Relaxed surfaces of BeZn3B6O13 (R3m)

Miller indices refer to the conventional cell with roughly a = 10.4 Å, c = 6.3 Å. A slab's termination, or an adsorbate's site, needn't be the most stable one. Unless it was free, the lattice is the bulk crystal's, which may come from another functional.

A (21-31) slab (24 B, 4 Be, 52 O and 12 Zn atoms), relaxed in PBEsol with the first 36 atoms held:
92
Lattice="6.3668 0 0 0.0742 10.3206 0 0 0 25.9108" pbc="T T F"
B 5.374 1.212 10.842
O 3.492 3.681 10.783
B 5.398 8.928 10.862
O 3.916 1.317 11.021
O 3.965 8.838 11.089
O 0.2 4.756 11.411
O 1.749 2.269 11.5
B 3.225 2.49 11.571
Zn 4.63 5.014 11.561
B 3.302 7.65 11.6
O 1.843 7.857 11.603
O 1.642 10.206 11.847
O 6.038 1.351 12.128
O 6.043 8.742 12.197
B 1.104 1.197 12.318
B 1.152 8.913 12.355
O 3.715 2.683 12.947
O 3.864 7.414 12.964
O 3.576 5.032 13.234
Zn 0.715 4.996 13.287
Be 5.106 8.372 13.523
Zn 4.934 1.318 13.695
O 1.429 1.289 13.752
B 3.302 6.342 13.839
O 1.42 8.811 13.779
B 3.251 3.737 13.858
O 1.843 6.447 14.018
O 1.818 3.647 14.086
O 4.494 9.886 14.407
O 6.043 7.398 14.497
B 1.155 2.459 14.596
O 6.063 2.666 14.6
B 1.152 7.62 14.568
Zn 2.557 10.144 14.558
O 5.862 5.015 14.844
O 3.965 6.481 15.124
O 1.766 7.563 6.972
O 1.4 5.111 7.255
Zn 5.042 5.159 7.602
B 1.216 6.524 7.702
O 5.619 1.294 7.788
O 5.438 8.988 7.768
Zn 4.124 0.166 7.933
O 6.104 3.61 7.927
O 6.08 6.662 7.907
Be 2.658 8.252 7.947
B 1.03 4.113 8.083
O 2.448 9.805 8.449
Zn 0.499 10.148 8.356
B 5.339 7.793 8.526
B 5.357 2.454 8.586
O 3.928 2.731 8.561
O 3.892 7.424 8.552
O 3.688 5.06 8.879
O 1.815 6.567 9.134
O 1.73 3.61 9.186
B 3.26 3.728 9.341
B 3.234 6.376 9.362
O 5.865 7.894 9.933
O 5.916 2.33 9.983
O 5.723 10.233 10.221
Zn 2.84 10.21 10.349
Be 0.787 3.228 10.569
Zn 0.693 6.529 10.684
O 3.567 6.467 10.78
O 3.903 3.537 15.173
B 5.403 6.291 15.319
B 5.384 3.732 15.38
O 1.737 2.191 15.949
O 1.646 7.796 15.947
O 1.417 10.146 16.201
Zn 5.266 10.224 16.173
Be 2.97 3.263 16.511
Zn 2.695 6.237 16.624
O 5.695 6.451 16.741
O 5.63 3.689 16.763
B 1.13 1.166 16.872
B 1.21 8.845 16.88
O 6.074 1.313 17.049
O 6.127 8.756 17.21
O 2.381 4.537 17.283
B 5.346 7.63 17.272
O 3.912 2.227 17.565
B 5.426 2.562 17.658
O 4.049 7.766 17.788
B 3.19 1.119 17.926
O 3.892 10.162 17.863
B 3.275 8.909 17.984
O 1.865 1.241 18.113
O 1.954 8.71 18.108
Zn 0.875 3.954 18.151
O 5.946 2.906 18.904

A (11-20) slab (12 B, 2 Be, 26 O and 6 Zn atoms), relaxed in PBEsol:
46
Lattice="6.2921 0 0 2.0974 6.0114 0 0 0 24.4008" pbc="T T F"
O 1.901 0.42 7.243
B 3.912 5.067 7.367
O 5.035 4.314 7.607
O 2.637 4.508 7.592
O 5.852 0.605 8.111
Zn 5.295 2.513 8.211
B 1.134 1.035 8.278
O 1.055 2.418 8.411
B 8.075 5.271 8.364
O 7.643 4.64 9.542
O 1.559 0.381 9.576
Be 1.969 3.025 9.579
O 3.777 2.985 9.686
Zn 4.661 4.74 9.69
B 1.06 0.828 10.876
B 7.34 5.313 10.87
O 5.902 0.596 10.99
O 1.341 2.274 10.973
O 5.897 5.529 10.98
Zn 4.707 2.165 11.124
O 1.703 0.044 11.948
O 1.535 4.399 11.89
B 3.141 0.054 12.224
B 7.336 3.06 12.177
O 3.633 1.393 12.51
O 5.898 3.049 12.453
Zn 2.61 5.17 13.276
O 1.702 2.524 13.42
O 3.805 3.601 13.411
O 5.536 5.279 13.428
B 3.145 2.307 13.531
B 5.255 3.833 13.525
Zn 6.759 1.735 14.711
O 7.971 5.991 14.715
Be 4.066 0.019 14.822
O 5.754 3.387 14.825
O 3.448 1.634 14.859
B 3.88 2.265 16.037
O 5.25 5.424 15.99
B 5.328 4.041 16.123
Zn 3.197 5.519 16.19
O 3.755 3.61 16.29
O 0.84 1.309 16.794
O 4.734 1.503 16.808
B 6.01 2.061 17.034
O 6.096 3.426 17.158

A (21-31) slab (24 B, 4 Be, 52 O and 12 Zn atoms), relaxed in PBEsol with the first 38 atoms held:
92
Lattice="6.3668 0 0 0.0742 10.3206 0 0 0 25.3343" pbc="T T F"
Be 0.812 3.242 10.542
Zn 0.715 6.509 10.715
O 3.492 3.681 10.799
O 3.576 6.48 10.772
B 5.374 1.212 10.858
B 5.398 8.928 10.878
O 3.916 1.317 11.037
O 3.965 8.838 11.106
O 0.2 4.756 11.427
O 1.749 2.269 11.517
B 3.225 2.49 11.588
Zn 4.63 5.014 11.578
B 3.302 7.65 11.616
O 1.843 7.857 11.619
O 1.642 10.206 11.863
O 6.038 1.351 12.144
O 6.043 8.742 12.213
B 1.104 1.197 12.334
B 1.152 8.913 12.371
O 3.715 2.683 12.964
O 3.864 7.414 12.98
Zn 0.715 4.996 13.304
O 3.576 5.032 13.251
Be 5.106 8.372 13.539
Zn 4.934 1.318 13.711
O 1.429 1.289 13.768
O 1.42 8.811 13.796
B 3.251 3.737 13.875
B 3.302 6.342 13.855
O 1.843 6.447 14.034
O 1.818 3.647 14.102
O 4.494 9.886 14.424
O 6.043 7.398 14.513
B 1.155 2.459 14.613
O 6.063 2.666 14.616
B 1.152 7.62 14.585
Zn 2.557 10.144 14.574
O 5.862 5.015 14.86
O 1.833 2.607 7.032
O 1.784 7.462 7.049
O 1.311 5.015 7.214
Zn 3.115 1.322 7.624
Zn 5.198 4.991 7.674
O 5.533 8.834 7.704
O 5.217 1.17 7.839
B 1.227 3.663 7.771
B 1.216 6.376 7.759
O 6.1 3.388 7.863
Be 2.672 8.367 7.885
O 6.07 6.586 7.98
Zn 0.267 10.203 8.288
O 2.296 9.919 8.394
B 5.349 7.749 8.55
B 5.317 2.381 8.589
O 3.854 7.487 8.586
O 3.909 2.795 8.66
O 3.727 5.087 8.883
O 1.727 3.652 9.247
O 1.807 6.446 9.167
B 3.232 6.384 9.337
B 3.184 3.799 9.376
O 5.933 2.279 9.985
O 5.857 7.868 9.983
Zn 2.867 10.192 10.235
O 5.736 10.219 10.278
O 3.908 3.542 15.211
O 3.954 6.501 15.168
B 5.392 6.304 15.327
B 5.385 3.754 15.358
O 1.708 2.186 15.993
O 1.647 7.811 15.977
Zn 5.413 10.069 16.083
O 1.347 10.152 16.234
Be 2.841 3.343 16.457
Zn 2.657 6.227 16.592
O 5.649 3.61 16.82
O 5.707 6.429 16.763
B 1.164 1.17 16.905
B 1.223 8.82 16.93
O 6.068 1.272 17.185
B 5.275 2.388 17.23
O 2.36 4.556 17.263
B 5.367 7.585 17.342
O 6.152 8.72 17.305
O 3.919 2.187 17.547
B 3.205 1.046 17.917
O 4.083 7.732 17.878
O 3.928 10.132 17.852
B 3.316 8.871 18.013
O 1.893 1.202 18.145
O 1.991 8.715 18.137
Zn 0.81 4.597 18.439

A (01-12) slab (24 B, 4 Be, 52 O and 12 Zn atoms), relaxed in PBEsol with the first 40 atoms held:
92
Lattice="6.3668 0 0 0 10.412 0 0 0 25.8219" pbc="T T F"
O 5.988 3.808 10.76
O 5.988 6.604 10.76
O 0.126 0 10.955
O 1.643 5.206 11.063
Zn 4.555 0 11.254
B 3.177 2.627 11.31
O 1.744 2.869 11.347
O 1.744 7.543 11.347
B 3.177 7.785 11.31
O 3.821 3.874 11.823
O 3.821 6.538 11.823
O 3.501 1.436 12.113
Zn 0.64 1.499 12.109
B 5.297 3.924 12.05
B 5.297 6.488 12.05
Zn 0.64 8.913 12.109
O 3.501 8.976 12.113
Be 2.885 5.206 12.172
O 5.565 5.206 12.681
O 5.788 2.834 12.911
O 5.788 7.578 12.911
B 3.227 1.297 13.549
B 3.227 9.115 13.549
O 1.769 1.398 13.73
O 1.769 9.014 13.73
O 2.273 5.206 13.926
O 3.79 0 14.034
Zn 0.336 5.206 14.224
O 3.891 2.337 14.318
B 5.324 2.579 14.281
B 5.324 7.833 14.281
O 3.891 8.075 14.318
O 5.968 1.332 14.794
O 5.968 9.08 14.794
B 1.078 1.282 15.021
B 1.078 9.13 15.021
Zn 2.787 3.707 15.08
O 5.648 3.77 15.084
O 5.648 6.642 15.084
Zn 2.787 6.705 15.08
O 1.687 7.397 6.986
Zn 2.693 6.044 7.65
O 3.882 1.421 7.825
O 3.879 9.051 7.823
B 5.201 1.254 8
B 5.204 9.15 7.969
O 5.998 2.387 8.149
O 5.991 8.058 8.075
O 5.85 0.016 8.204
O 4.247 5.267 8.195
B 1.117 7.763 8.197
B 0.926 2.516 8.691
O 1.639 1.336 8.857
O 1.66 9.055 8.855
B 3.147 1.288 9.085
O 1.313 3.726 9.116
O 1.279 6.62 9.132
B 3.113 9.123 9.061
Zn 4.733 3.814 9.208
Zn 4.947 6.735 9.151
Be 0.821 10.328 9.299
O 3.36 0.014 9.726
O 3.646 2.361 9.943
O 3.654 8.062 9.939
B 1.086 6.506 10.548
B 1.093 3.943 10.583
Be 5.027 0.013 15.146
O 1.354 10.397 15.675
O 1.542 8.001 15.839
O 1.546 2.371 15.864
B 5.345 3.901 16.521
B 5.408 6.57 16.563
O 3.898 3.818 16.713
O 4.575 0.078 16.831
O 3.92 6.652 16.768
O 5.935 5.213 16.973
B 1.074 7.812 17.245
B 1.043 2.508 17.281
O 5.986 2.848 17.281
O 6.032 7.582 17.324
Zn 2.614 10.341 17.329
Be 0.929 5.118 17.708
O 1.76 6.476 17.712
Zn 0.001 10.168 17.653
Zn 4.497 1.725 17.83
O 1.714 3.788 17.792
B 3.141 6.141 17.79
O 1.241 1.277 17.993
O 1.444 8.94 18.046
B 3.22 3.845 18.174
O 3.484 5.195 18.669
O 3.609 2.794 18.967

A (0001) slab (30 B, 5 Be, 65 O and 15 Zn atoms), relaxed in PBEsol with the first 38 atoms held:
115
Lattice="10.412 0 0 5.206 9.0171 0 0 0 23.9196" pbc="T T F"
Zn 1.499 0.866 10.657
Zn 8.913 0.866 10.657
Zn 5.206 7.286 10.657
B 9.115 3.783 11.165
B 11.709 3.783 11.165
B 7.833 6.003 11.165
B 12.991 6.003 11.165
B 9.13 8.249 11.165
B 11.694 8.249 11.165
O 10.412 4.473 11.437
O 9.08 6.78 11.437
O 11.744 6.78 11.437
O 8.075 4.662 11.672
O 12.749 4.662 11.672
O 10.412 8.709 11.672
O 9.014 2.465 11.816
O 11.81 2.465 11.816
O 5.206 3.006 11.834
O 6.642 6.574 11.816
O 14.182 6.574 11.816
O 8.04 8.995 11.816
O 12.784 8.995 11.816
Be 10.412 6.011 12.075
Zn 5.206 1.275 12.755
Zn 3.707 3.871 12.755
Zn 6.705 3.871 12.755
B 9.13 2.237 13.262
B 11.694 2.237 13.262
B 6.503 6.788 13.262
B 14.321 6.788 13.262
B 7.785 9.009 13.262
B 13.039 9.009 13.262
O 1.332 0.769 13.534
O 9.08 0.769 13.534
O 5.206 7.479 13.534
O 10.412 2.698 13.769
O 7.543 7.668 13.769
O 13.281 7.668 13.769
O 10.412 2.725 7.113
O 7.566 7.655 7.113
O 13.258 7.655 7.113
B 2.544 0.009 7.303
B 7.868 0.009 7.303
O 1.318 0.761 7.295
O 9.094 0.761 7.295
B 1.279 2.199 7.303
B 9.133 2.199 7.303
B 3.941 6.81 7.303
B 6.471 6.81 7.303
O 5.206 7.495 7.295
O 3.735 0.495 7.581
O 6.677 0.495 7.581
O 2.297 2.987 7.581
O 8.115 2.987 7.581
O 3.768 5.535 7.581
O 6.645 5.535 7.581
O 10.412 6.011 7.885
Be 0 0 8.017
Zn 10.412 4.333 8.672
Zn 8.958 6.851 8.672
Zn 11.866 6.851 8.672
B 3.94 0.795 9.049
B 6.472 0.795 9.049
B 2.659 3.014 9.049
B 7.753 3.014 9.049
B 3.925 5.207 9.049
B 6.487 5.207 9.049
O 5.206 1.466 9.317
O 3.873 3.775 9.317
O 6.539 3.775 9.317
O 2.866 1.655 9.508
O 7.546 1.655 9.508
O 5.206 5.708 9.508
O 0 0 9.614
O 8.973 3.539 9.691
O 11.851 3.539 9.691
O 7.552 6.002 9.691
O 13.272 6.002 9.691
O 8.99 8.493 9.691
O 11.834 8.493 9.691
Be 5.206 3.006 10.1
O 3.753 0.58 13.873
O 6.659 0.579 13.873
O 2.378 2.96 13.873
O 8.034 2.96 13.873
O 3.832 5.477 13.873
O 6.581 5.477 13.873
O 10.412 6.011 13.854
Be 0 0 14.139
Zn 10.412 4.365 14.974
Zn 8.986 6.834 14.974
Zn 11.837 6.835 14.974
B 3.834 0.748 15.422
B 6.578 0.748 15.422
B 2.565 2.946 15.422
B 7.847 2.946 15.422
B 3.937 5.322 15.422
B 6.475 5.323 15.422
O 5.206 1.425 15.613
O 3.837 3.796 15.613
O 6.575 3.796 15.613
O 0 0 15.819
Be 5.206 3.006 15.775
O 2.817 1.626 15.89
O 7.595 1.626 15.89
O 5.206 5.764 15.89
O 9.059 3.433 16.022
O 11.765 3.433 16.022
O 7.502 6.129 16.022
O 13.322 6.128 16.022
O 8.856 8.473 16.022
O 11.969 8.473 16.022
Zn 10.411 1.996 16.143
Zn 6.935 8.02 16.143
Zn 13.89 8.018 16.143

A (10-10) slab (24 B, 4 Be, 52 O and 12 Zn atoms), relaxed in PBEsol with the first 38 atoms held:
92
Lattice="6.2921 0 0 0 10.412 0 0 0 25.9628" pbc="T T F"
O 3.793 3.808 10.784
O 3.793 6.604 10.784
O 5.746 5.206 11.017
Be 1.954 0 11.325
O 3.811 0 11.325
B 1.044 2.579 11.316
O 5.89 2.834 11.303
O 5.89 7.578 11.303
B 1.044 7.833 11.316
O 1.696 3.77 11.887
O 1.696 6.642 11.887
O 1.316 1.332 12.094
B 3.142 3.909 12.102
B 3.142 6.503 12.102
O 1.316 9.08 12.094
Zn 4.732 1.499 12.19
Zn 4.732 8.913 12.19
Zn 0.537 5.206 12.599
O 3.414 5.206 12.792
O 3.649 2.869 12.981
O 3.649 7.543 12.981
B 1.044 1.282 13.562
B 1.044 9.13 13.562
O 5.89 1.398 13.79
O 5.89 9.014 13.79
O 1.551 0 14.023
O 1.696 2.372 14.309
B 3.142 2.627 14.322
Be 4.051 5.206 14.33
O 5.909 5.206 14.33
B 3.142 7.785 14.322
O 1.696 8.04 14.309
O 3.793 1.436 14.893
O 3.793 8.976 14.893
B 5.239 1.297 15.107
O 3.414 3.874 15.1
O 3.414 6.538 15.1
B 5.239 9.115 15.107
O 6.194 7.168 7.134
O 3.746 0.035 7.828
O 1.721 1.386 7.829
B 3.142 9.153 7.8
B 3.055 1.255 7.868
O 3.933 8.038 7.929
O 1.814 9.048 7.851
O 3.813 2.403 8.114
Be 0.372 6.072 8.105
B 5.436 7.72 8.142
O 1.735 5.391 8.419
B 5.105 2.546 8.655
O 5.94 8.966 8.811
O 5.853 1.405 8.86
B 1.043 1.308 9.101
O 5.447 3.77 9.093
O 5.449 6.551 9.128
Zn 2.816 6.795 9.073
B 1.073 9.109 9.077
Zn 2.479 3.915 9.248
Zn 4.831 10.26 9.632
O 1.288 0.02 9.811
O 1.551 2.36 9.964
O 1.585 8.082 9.979
B 5.241 3.939 10.549
B 5.236 6.486 10.549
Zn 0.5 6.737 15.086
Zn 0.529 3.679 15.267
Zn 2.629 0.039 15.609
O 5.504 10.392 15.784
O 5.748 2.3 16.015
O 5.722 8.043 15.986
B 3.126 3.898 16.57
B 3.131 6.48 16.565
O 1.702 3.777 16.821
O 1.665 6.641 16.767
O 3.62 5.214 17.041
O 3.805 2.884 17.31
B 5.224 7.864 17.336
Be 5.658 0.008 17.405
B 5.204 2.445 17.408
O 3.772 7.507 17.363
O 2.084 0.014 17.452
B 0.939 6.217 17.868
O 5.942 6.755 18.014
Zn 3.377 9.294 18.04
O 5.215 1.232 18.119
O 5.962 3.566 18.066
O 5.284 9.08 18.104
Zn 2.567 1.659 18.256
B 1.164 3.805 18.298
Zn 4.964 5.085 18.338
O 1.246 5.244 18.728
O 1.752 2.963 19.202

A (11-20) slab (24 B, 4 Be, 52 O and 12 Zn atoms), relaxed in PBEsol:
92
Lattice="6.2921 0 0 -2.0974 12.0228 0 0 0 24.352" pbc="T T F"
O -0.321 3.519 6.827
O 3.241 1.289 6.918
Zn 0.271 1.822 6.991
O 5.777 0.115 7.134
Be 4.241 0.238 7.309
B 5.331 3.798 8.009
B 3.09 2.093 8.052
O 3.84 3.368 8.066
O -0.365 9.539 8.19
O 5.301 5.228 8.305
O 1.355 11.14 8.334
O 1.682 2.382 8.379
O 3.805 8.528 8.426
Zn -1.603 11.298 8.429
Zn 2.967 4.872 8.647
B -1.15 8.407 8.558
B 0.945 9.857 8.573
O -0.512 7.373 9.174
O 3.665 1.289 9.275
O -0.387 3.032 9.289
O 1.655 8.986 9.342
B 1.041 2.983 9.528
B 5.219 5.966 9.472
B 3.148 0.021 9.61
B 3.139 9.057 9.599
O 1.558 4.356 9.804
O 3.794 6.122 9.827
O 3.644 10.388 9.831
O -0.39 11.982 9.828
Zn 4.732 2.211 10.585
O -0.383 5.504 10.719
Zn 0.492 7.984 10.74
O 5.891 0.557 10.771
O 1.34 2.222 10.823
O 1.717 6.534 10.812
O 1.704 11.436 10.768
B 1.042 0.775 10.894
B 1.053 5.211 10.859
B 3.151 6.808 10.912
O 3.384 8.29 10.855
B 3.162 11.273 10.887
O 1.544 0.302 12.176
Be 1.944 2.981 12.176
O 3.846 3.021 12.176
O 1.296 4.518 12.176
Zn 4.769 4.747 12.176
O 3.695 6.365 12.176
O -0.379 8.975 12.176
Be 4.009 9.046 12.176
O 3.458 10.58 12.176
Zn 0.512 10.74 12.176
B 3.151 6.808 13.44
B 1.042 0.775 13.458
O 1.34 2.222 13.529
B 1.053 5.211 13.493
O 1.717 6.534 13.54
O 3.384 8.29 13.497
B 3.162 11.273 13.465
O 5.891 0.557 13.581
O -0.383 5.504 13.633
Zn 0.492 7.984 13.612
O 1.704 11.436 13.584
Zn 4.732 2.211 13.767
O 1.558 4.356 14.548
O 3.794 6.122 14.525
O 3.644 10.388 14.521
O -0.39 11.982 14.524
B 3.148 0.021 14.742
B 1.041 2.983 14.824
B 3.139 9.057 14.753
B 5.219 5.966 14.88
O 1.655 8.986 15.01
O 3.665 1.289 15.077
O -0.387 3.032 15.063
O -0.512 7.373 15.178
Zn 2.967 4.872 15.705
B -1.15 8.407 15.794
B 0.945 9.857 15.779
O 3.805 8.528 15.927
Zn -1.603 11.298 15.923
O 1.682 2.382 15.973
O 5.301 5.228 16.047
O 1.355 11.14 16.018
O -0.365 9.539 16.162
B 3.09 2.093 16.3
O 3.84 3.368 16.286
B 5.331 3.798 16.343
Be 4.241 0.238 17.043
O 5.777 0.115 17.218
O 3.241 1.289 17.434
Zn 0.271 1.822 17.361
O -0.321 3.519 17.525
